Relaxed structures from a DFT study of Zr on Mo's site at the 1/2⟨111⟩ 71° mixed dislocation in Mo (Im-3m)

They can include metastable forms and reference structures, such as a clean host or a free molecule. Learned potentials proposed many of the starting structures, and made any amorphous part.

The defect in the dipole's cell (Mo608Zr), relaxed in PBEsol with the first 417 atoms held:
609
Lattice="37.2058 0 -0.4518 1.2365 31.0146 0.4354 0 0 8.1315" pbc="T T T"
Mo 36.503 13.11 -0.17
Mo 32.739 15.192 -0.154
Mo 36.82 4.25 -0.085
Mo 21.181 4.267 -0.144
Mo 25.13 6.333 -0.12
Mo 32.86 6.316 -0.112
Mo 17.371 6.608 -0.111
Mo 28.992 8.49 -0.117
Mo 36.648 8.634 -0.127
Mo 21.357 8.67 -0.1
Mo 32.789 10.741 -0.128
Mo 25.204 10.775 -0.101
Mo 28.992 12.929 -0.115
Mo 21.506 13.174 -0.055
Mo 25.257 15.262 -0.067
Mo 13.905 9.036 0.001
Mo 17.725 11.089 -0.047
Mo 14.124 13.567 0.037
Mo 17.855 15.637 0.018
Mo 21.602 17.72 0.013
Mo 10.41 11.468 0.111
Mo 10.399 15.875 0.106
Mo 6.924 9.01 0.228
Mo 6.688 13.537 0.182
Mo 2.95 15.581 0.2
Mo 3.434 6.584 0.337
Mo 3.089 11.046 0.273
Mo 3.693 2.279 0.429
Mo 7.634 4.643 0.438
Mo 7.77 0.3 0.521
Mo 15.705 0.194 0.643
Mo 11.747 2.535 0.604
Mo 19.779 2.158 0.719
Mo 15.888 4.507 0.737
Mo 11.963 6.821 0.708
Mo 35.222 15.301 0.719
Mo 27.705 6.286 0.785
Mo 35.445 6.386 0.794
Mo 19.969 6.503 0.786
Mo 31.546 8.502 0.784
Mo 23.896 8.584 0.795
Mo 16.336 8.886 0.841
Mo 27.727 10.72 0.792
Mo 35.31 10.815 0.764
Mo 20.198 10.967 0.831
Mo 31.505 12.939 0.774
Mo 23.987 13.062 0.827
Mo 27.742 15.172 0.808
Mo 16.582 13.432 0.902
Mo 20.321 15.509 0.894
Mo 5.072 28.987 0.946
Mo 9.275 9.206 1.041
Mo 12.848 11.391 0.952
Mo 9.16 13.642 1.036
Mo 12.898 15.846 0.98
Mo 16.654 17.957 0.961
Mo 9.136 18.08 1.014
Mo 20.443 20.052 0.958
Mo 5.331 20.204 1.024
Mo 12.914 20.298 0.997
Mo 16.745 22.435 0.993
Mo 9.094 22.517 1.004
Mo 5.196 24.632 0.994
Mo 12.935 24.733 1.003
Mo 16.847 26.849 1.021
Mo 9.049 26.926 0.991
Mo 12.955 29.146 1.013
Mo 5.542 11.198 1.137
Mo 5.418 15.718 1.07
Mo 1.664 17.777 1.082
Mo 6.079 6.699 1.244
Mo 1.978 8.735 1.219
Mo 1.771 13.242 1.159
Mo 2.253 4.361 1.279
Mo 2.436 0.066 1.365
Mo 6.379 2.417 1.367
Mo 10.411 0.344 1.469
Mo 10.405 4.759 1.465
Mo 18.37 0.067 1.57
Mo 14.434 2.425 1.569
Mo 37.691 15.438 1.589
Mo 18.549 4.379 1.656
Mo 30.28 6.28 1.691
Mo 22.553 6.41 1.687
Mo 14.726 6.717 1.691
Mo 26.442 8.519 1.693
Mo 34.1 8.553 1.686
Mo 18.83 8.77 1.719
Mo 30.258 10.707 1.687
Mo 22.694 10.862 1.719
Mo 26.483 12.975 1.71
Mo 34.012 13.005 1.66
Mo 30.241 15.144 1.683
Mo 15.277 11.234 1.798
Mo 19.039 13.299 1.776
Mo 22.786 15.382 1.77
Mo 19.135 17.845 1.843
Mo 11.562 9.219 1.891
Mo 11.65 13.653 1.893
Mo 7.902 15.827 1.942
Mo 15.384 15.757 1.855
Mo 11.649 18.09 1.903
Mo 15.437 20.244 1.889
Mo 7.852 20.278 1.916
Mo 19.283 22.349 1.888
Mo 3.993 22.384 1.915
Mo 11.648 22.529 1.905
Mo 7.78 24.703 1.9
Mo 15.511 24.686 1.909
Mo 11.648 26.949 1.905
Mo 7.714 29.086 1.871
Mo 15.577 29.082 1.937
Mo 7.973 11.368 1.982
Mo 4.231 13.387 2.03
Mo 4.138 17.908 1.959
Mo 0.83 6.478 2.149
Mo 4.482 8.855 2.097
Mo 0.609 10.919 2.105
Mo 1.02 2.149 2.216
Mo 4.919 4.491 2.198
Mo 8.834 6.815 2.218
Mo 5.109 0.192 2.293
Mo 9.07 2.532 2.331
Mo 13.05 0.301 2.416
Mo 17.114 2.289 2.507
Mo 13.177 4.653 2.495
Mo 36.503 13.11 2.54
Mo 36.82 4.25 2.625
Mo 21.181 4.267 2.567
Mo 25.13 6.333 2.59
Mo 32.86 6.316 2.599
Mo 17.371 6.608 2.6
Mo 28.992 8.49 2.594
Mo 36.648 8.634 2.584
Mo 21.357 8.67 2.61
Mo 32.789 10.741 2.583
Mo 25.204 10.775 2.61
Mo 28.992 12.929 2.596
Mo 32.739 15.192 2.556
Mo 25.257 15.262 2.644
Mo 13.905 9.036 2.712
Mo 17.725 11.089 2.663
Mo 21.506 13.174 2.656
Mo 14.124 13.567 2.748
Mo 17.855 15.637 2.729
Mo 21.602 17.72 2.723
Mo 10.41 11.467 2.822
Mo 10.399 15.875 2.816
Mo 6.629 18.014 2.839
Mo 14.158 18.044 2.789
Mo 2.826 20.1 2.846
Mo 17.947 20.157 2.78
Mo 10.383 20.311 2.812
Mo 6.541 22.465 2.813
Mo 14.199 22.5 2.805
Mo 18.088 24.609 2.811
Mo 10.36 24.739 2.807
Mo 6.441 26.862 2.786
Mo 14.244 26.919 2.819
Mo 10.339 29.147 2.796
Mo 6.924 9.01 2.939
Mo 6.688 13.537 2.893
Mo 2.95 15.581 2.911
Mo 18.212 28.98 2.86
Mo 3.434 6.584 3.047
Mo 3.089 11.046 2.983
Mo 3.693 2.279 3.139
Mo 7.634 4.643 3.148
Mo 7.77 0.3 3.232
Mo 11.747 2.535 3.315
Mo 15.705 0.194 3.353
Mo 19.779 2.158 3.43
Mo 15.888 4.507 3.448
Mo 11.963 6.821 3.419
Mo 35.222 15.301 3.429
Mo 27.705 6.286 3.495
Mo 35.445 6.386 3.505
Mo 19.969 6.503 3.497
Mo 31.546 8.502 3.495
Mo 23.896 8.584 3.505
Mo 27.727 10.72 3.502
Mo 35.31 10.815 3.475
Mo 20.198 10.967 3.542
Mo 31.505 12.939 3.485
Mo 23.987 13.062 3.537
Mo 27.742 15.172 3.518
Mo 16.336 8.886 3.552
Mo 16.582 13.432 3.612
Mo 20.321 15.509 3.605
Mo 12.848 11.391 3.662
Mo 9.16 13.642 3.746
Mo 12.898 15.846 3.691
Mo 16.654 17.957 3.672
Mo 9.136 18.08 3.725
Mo 20.443 20.052 3.668
Mo 5.331 20.204 3.735
Mo 12.914 20.298 3.707
Mo 16.745 22.435 3.704
Mo 9.094 22.517 3.714
Mo 5.196 24.632 3.704
Mo 12.935 24.733 3.714
Mo 16.847 26.849 3.732
Mo 9.049 26.926 3.701
Mo 5.072 28.987 3.657
Mo 12.955 29.146 3.724
Mo 9.274 9.205 3.752
Mo 5.542 11.198 3.848
Mo 5.418 15.718 3.78
Mo 1.664 17.777 3.792
Mo 1.978 8.735 3.929
Mo 1.771 13.242 3.869
Mo 2.253 4.361 3.99
Mo 6.079 6.699 3.954
Mo 2.436 0.066 4.075
Mo 6.379 2.417 4.078
Mo 10.411 0.344 4.179
Mo 10.405 4.759 4.176
Mo 18.37 0.067 4.28
Mo 14.434 2.425 4.279
Mo 37.691 15.438 4.299
Mo 18.549 4.379 4.367
Mo 30.28 6.28 4.402
Mo 22.553 6.41 4.398
Mo 14.726 6.717 4.402
Mo 26.442 8.519 4.404
Mo 34.1 8.553 4.396
Mo 18.83 8.77 4.429
Mo 30.258 10.707 4.397
Mo 22.694 10.862 4.429
Mo 26.483 12.975 4.42
Mo 34.012 13.005 4.37
Mo 30.241 15.144 4.393
Mo 15.277 11.234 4.509
Mo 19.039 13.299 4.487
Mo 22.786 15.382 4.48
Mo 11.562 9.219 4.602
Mo 11.65 13.653 4.603
Mo 15.384 15.757 4.565
Mo 19.135 17.845 4.553
Mo 11.649 18.09 4.613
Mo 15.437 20.244 4.6
Mo 7.852 20.278 4.627
Mo 19.283 22.349 4.599
Mo 3.993 22.384 4.626
Mo 11.648 22.529 4.616
Mo 7.78 24.703 4.61
Mo 15.511 24.686 4.619
Mo 11.648 26.949 4.616
Mo 7.714 29.086 4.581
Mo 15.577 29.082 4.647
Mo 7.973 11.368 4.693
Mo 4.231 13.387 4.741
Mo 7.902 15.827 4.653
Mo 4.138 17.908 4.669
Mo 4.482 8.855 4.808
Mo 0.609 10.919 4.816
Mo 1.02 2.149 4.926
Mo 4.919 4.491 4.909
Mo 0.83 6.478 4.86
Mo 8.834 6.815 4.928
Mo 5.109 0.192 5.004
Mo 9.07 2.532 5.041
Mo 13.05 0.301 5.126
Mo 17.114 2.289 5.218
Mo 13.177 4.653 5.205
Mo 36.82 4.25 5.336
Mo 21.181 4.267 5.277
Mo 25.13 6.333 5.301
Mo 32.86 6.316 5.309
Mo 17.371 6.608 5.31
Mo 28.992 8.49 5.304
Mo 36.648 8.634 5.294
Mo 21.357 8.67 5.321
Mo 32.788 10.741 5.293
Mo 25.204 10.775 5.32
Mo 28.992 12.929 5.307
Mo 36.503 13.11 5.251
Mo 32.739 15.192 5.267
Mo 13.905 9.036 5.422
Mo 17.725 11.089 5.374
Mo 21.506 13.174 5.366
Mo 25.257 15.262 5.354
Mo 17.855 15.637 5.439
Mo 21.602 17.721 5.434
Mo 10.41 11.467 5.532
Mo 14.124 13.567 5.459
Mo 10.399 15.875 5.527
Mo 14.158 18.044 5.5
Mo 17.947 20.157 5.49
Mo 10.383 20.311 5.522
Mo 6.541 22.465 5.524
Mo 14.199 22.5 5.516
Mo 18.088 24.609 5.522
Mo 10.36 24.739 5.518
Mo 6.441 26.862 5.497
Mo 14.244 26.919 5.529
Mo 10.339 29.147 5.507
Mo 6.924 9.01 5.649
Mo 6.688 13.537 5.603
Mo 2.95 15.581 5.621
Mo 6.629 18.014 5.55
Mo 2.826 20.1 5.556
Mo 18.212 28.98 5.57
Mo 3.089 11.046 5.694
Mo 3.693 2.279 5.85
Mo 3.434 6.584 5.758
Mo 7.77 0.3 5.942
Mo 7.634 4.642 5.859
Mo 11.747 2.535 6.025
Mo 15.705 0.194 6.064
Mo 19.779 2.158 6.14
Mo 11.963 6.821 6.129
Mo 35.222 15.301 6.14
Mo 15.888 4.507 6.158
Mo 27.705 6.286 6.206
Mo 35.445 6.386 6.215
Mo 19.969 6.503 6.207
Mo 31.546 8.502 6.205
Mo 23.896 8.584 6.216
Mo 27.727 10.72 6.213
Mo 35.31 10.815 6.185
Mo 31.505 12.939 6.195
Mo 23.987 13.062 6.248
Mo 27.742 15.172 6.229
Mo 16.336 8.886 6.262
Mo 20.198 10.967 6.252
Mo 16.582 13.432 6.323
Mo 20.321 15.509 6.315
Mo 12.848 11.39 6.373
Mo 12.898 15.846 6.401
Mo 16.654 17.957 6.382
Mo 9.136 18.08 6.435
Mo 20.443 20.052 6.379
Mo 5.331 20.204 6.445
Mo 12.914 20.298 6.418
Mo 16.745 22.435 6.415
Mo 9.094 22.517 6.425
Mo 5.196 24.632 6.415
Mo 12.935 24.733 6.424
Mo 16.847 26.849 6.442
Mo 9.049 26.926 6.412
Mo 5.072 28.987 6.367
Mo 12.955 29.146 6.434
Mo 9.274 9.206 6.463
Mo 9.16 13.642 6.457
Mo 5.418 15.718 6.491
Mo 1.664 17.777 6.503
Mo 1.978 8.735 6.64
Mo 5.542 11.198 6.558
Mo 1.771 13.242 6.58
Mo 2.253 4.361 6.7
Mo 6.079 6.699 6.665
Mo 2.436 0.066 6.786
Mo 6.379 2.417 6.789
Mo 10.411 0.344 6.89
Mo 10.405 4.758 6.887
Mo 18.37 0.067 6.991
Mo 14.434 2.425 6.99
Mo 37.691 15.438 7.009
Mo 18.549 4.379 7.078
Mo 30.28 6.28 7.113
Mo 22.553 6.41 7.109
Mo 14.726 6.717 7.113
Mo 26.442 8.519 7.115
Mo 34.1 8.553 7.107
Mo 18.83 8.77 7.14
Mo 30.258 10.707 7.108
Mo 22.694 10.862 7.14
Mo 26.483 12.975 7.131
Mo 34.012 13.005 7.081
Mo 30.241 15.144 7.104
Mo 15.277 11.234 7.22
Mo 19.039 13.299 7.198
Mo 22.786 15.382 7.191
Mo 11.562 9.219 7.313
Mo 11.65 13.653 7.314
Mo 15.384 15.757 7.276
Mo 19.135 17.845 7.264
Mo 11.649 18.09 7.324
Mo 15.437 20.244 7.311
Mo 7.852 20.278 7.338
Mo 19.283 22.349 7.31
Mo 3.993 22.384 7.337
Mo 11.648 22.529 7.327
Mo 7.78 24.703 7.321
Mo 15.511 24.686 7.33
Mo 11.648 26.949 7.327
Mo 7.714 29.086 7.292
Mo 7.973 11.368 7.404
Mo 7.902 15.827 7.364
Mo 4.138 17.908 7.38
Mo 15.577 29.082 7.358
Mo 4.482 8.855 7.519
Mo 0.609 10.919 7.527
Mo 4.231 13.387 7.452
Mo 1.02 2.149 7.637
Mo 4.919 4.491 7.62
Mo 0.83 6.478 7.571
Mo 8.834 6.815 7.639
Mo 5.109 0.192 7.715
Mo 13.05 0.301 7.837
Mo 9.07 2.532 7.752
Mo 17.114 2.289 7.929
Mo 13.177 4.653 7.916
Mo 14.158 18.044 8.211
Mo 17.947 20.157 8.201
Mo 10.383 20.311 8.233
Mo 6.541 22.465 8.235
Mo 14.199 22.5 8.227
Mo 18.088 24.609 8.233
Mo 10.36 24.739 8.229
Mo 6.441 26.862 8.208
Mo 14.244 26.919 8.24
Mo 10.339 29.147 8.218
Mo 6.629 18.014 8.261
Mo 2.826 20.1 8.267
Mo 18.212 28.98 8.281
Mo 25.064 1.938 -0.151
Mo 32.926 1.933 -0.081
Mo 28.992 4.069 -0.117
Mo 25.362 19.787 -0.006
Mo 21.805 22.247 0.071
Mo 25.87 24.301 0.092
Mo 22.083 26.643 0.131
Mo 26.189 28.601 0.212
Mo 22.267 30.956 0.217
Zr 30.233 26.203 0.321
Mo 30.23 30.671 0.319
Mo 34.278 28.607 0.428
Mo 38.209 30.956 0.425
Mo 34.603 24.318 0.549
Mo 35.102 19.82 0.649
Mo 31.371 21.802 0.749
Mo 27.685 1.87 0.773
Mo 35.569 2.034 0.843
Mo 31.59 4.092 0.798
Mo 23.794 4.172 0.766
Mo 31.482 17.373 0.754
Mo 27.791 19.628 0.839
Mo 24.059 17.585 0.887
Mo 24.297 22.132 0.95
Mo 1.463 22.282 1.022
Mo 20.665 24.515 1.003
Mo 1.19 26.66 0.962
Mo 28.494 24.117 1.073
Mo 24.722 26.519 1.051
Mo 20.856 28.864 1.068
Mo 24.931 30.83 1.142
Mo 28.866 28.507 1.197
Mo 32.877 30.721 1.274
Mo 33.06 26.383 1.371
Mo 36.957 28.746 1.362
Mo 37.554 19.971 1.516
Mo 37.222 24.436 1.453
Mo 22.426 2.042 1.637
Mo 33.954 17.481 1.607
Mo 33.727 22.004 1.553
Mo 30.301 1.87 1.704
Mo 26.397 4.1 1.679
Mo 34.198 4.158 1.713
Mo 30.232 19.545 1.677
Mo 26.517 17.451 1.752
Mo 22.913 19.929 1.836
Mo 26.733 21.987 1.798
Mo 23.25 24.411 1.899
Mo 3.825 26.769 1.873
Mo 19.456 26.753 1.932
Mo 27.423 26.366 1.998
Mo 23.515 28.737 1.989
Mo 27.589 30.713 2.076
Mo 31.585 28.486 2.18
Mo 35.537 30.832 2.209
Mo 31.887 24.189 2.309
Mo 35.733 26.534 2.304
Mo 36.169 22.161 2.401
Mo 36.411 17.631 2.469
Mo 32.673 19.647 2.517
Mo 25.062 1.941 2.56
Mo 32.927 1.935 2.63
Mo 28.992 4.068 2.594
Mo 28.99 17.363 2.606
Mo 29.085 21.782 2.618
Mo 25.36 19.783 2.703
Mo 2.419 28.872 2.735
Mo 21.806 22.248 2.782
Mo 25.867 24.3 2.813
Mo 2.61 24.541 2.801
Mo 22.079 26.644 2.843
Mo 26.188 28.599 2.926
Mo 22.268 30.955 2.928
Mo 30.233 30.672 3.032
Mo 30.234 26.239 3.095
Mo 34.278 28.614 3.143
Mo 38.208 30.955 3.136
Mo 34.59 24.311 3.264
Mo 35.103 19.818 3.361
Mo 27.684 1.871 3.483
Mo 31.59 4.093 3.508
Mo 23.794 4.171 3.477
Mo 31.482 17.374 3.464
Mo 27.788 19.626 3.549
Mo 31.374 21.804 3.455
Mo 35.57 2.035 3.554
Mo 24.059 17.586 3.598
Mo 24.296 22.13 3.66
Mo 1.462 22.282 3.733
Mo 20.664 24.515 3.714
Mo 1.191 26.661 3.672
Mo 28.614 24.176 3.777
Mo 24.73 26.518 3.76
Mo 20.856 28.864 3.778
Mo 28.882 28.483 3.893
Mo 24.93 30.833 3.851
Mo 32.875 30.719 3.984
Mo 33.036 26.378 4.075
Mo 36.956 28.745 4.071
Mo 37.555 19.97 4.226
Mo 37.222 24.436 4.16
Mo 22.426 2.043 4.348
Mo 33.954 17.48 4.317
Mo 33.727 22.005 4.266
Mo 30.302 1.869 4.416
Mo 26.397 4.101 4.39
Mo 34.199 4.157 4.424
Mo 30.232 19.544 4.388
Mo 26.517 17.45 4.463
Mo 22.913 19.927 4.547
Mo 26.73 21.981 4.505
Mo 23.253 24.412 4.612
Mo 3.825 26.769 4.583
Mo 19.456 26.752 4.644
Mo 27.432 26.369 4.699
Mo 23.518 28.737 4.701
Mo 27.586 30.719 4.787
Mo 31.581 28.486 4.879
Mo 35.537 30.833 4.921
Mo 31.862 24.184 5
Mo 35.742 26.533 5.012
Mo 36.169 22.16 5.112
Mo 36.411 17.631 5.18
Mo 32.674 19.647 5.227
Mo 25.063 1.94 5.27
Mo 32.927 1.936 5.34
Mo 28.993 4.069 5.304
Mo 28.99 17.363 5.317
Mo 29.076 21.791 5.322
Mo 25.361 19.785 5.414
Mo 2.421 28.872 5.447
Mo 21.806 22.247 5.492
Mo 25.883 24.294 5.509
Mo 2.612 24.541 5.512
Mo 22.082 26.644 5.552
Mo 26.189 28.607 5.628
Mo 22.268 30.955 5.638
Mo 30.232 26.24 5.678
Mo 30.227 30.672 5.738
Mo 34.279 28.606 5.845
Mo 38.208 30.956 5.845
Mo 34.606 24.318 5.96
Mo 35.104 19.816 6.072
Mo 27.685 1.872 6.194
Mo 31.59 4.093 6.219
Mo 23.794 4.171 6.187
Mo 31.482 17.374 6.175
Mo 31.366 21.795 6.159
Mo 35.57 2.034 6.265
Mo 24.059 17.586 6.308
Mo 27.79 19.626 6.26
Mo 24.296 22.131 6.371
Mo 1.462 22.282 6.442
Mo 20.667 24.516 6.425
Mo 1.194 26.66 6.382
Mo 28.588 24.181 6.468
Mo 24.74 26.519 6.468
Mo 20.857 28.864 6.49
Mo 28.878 28.484 6.591
Mo 24.93 30.832 6.563
Mo 32.872 30.713 6.695
Mo 33.045 26.376 6.775
Mo 36.959 28.746 6.783
Mo 37.555 19.971 6.937
Mo 37.225 24.435 6.873
Mo 33.954 17.48 7.028
Mo 33.724 22.01 6.973
Mo 30.301 1.868 7.125
Mo 22.427 2.042 7.059
Mo 26.397 4.1 7.101
Mo 34.199 4.158 7.134
Mo 30.231 19.545 7.1
Mo 26.516 17.451 7.173
Mo 26.73 21.981 7.219
Mo 22.914 19.929 7.258
Mo 23.254 24.412 7.319
Mo 3.824 26.769 7.294
Mo 27.408 26.373 7.403
Mo 19.456 26.753 7.354
Mo 23.517 28.737 7.41
Mo 27.584 30.721 7.497
Mo 31.597 28.509 7.574
Mo 35.536 30.83 7.63
Mo 31.98 24.126 7.702
Mo 35.751 26.533 7.721
Mo 36.168 22.162 7.822
Mo 36.412 17.629 7.891
Mo 32.671 19.649 7.937
Mo 28.99 17.363 8.028
Mo 29.08 21.788 8.028
Mo 2.611 24.541 8.222
Mo 2.42 28.872 8.157
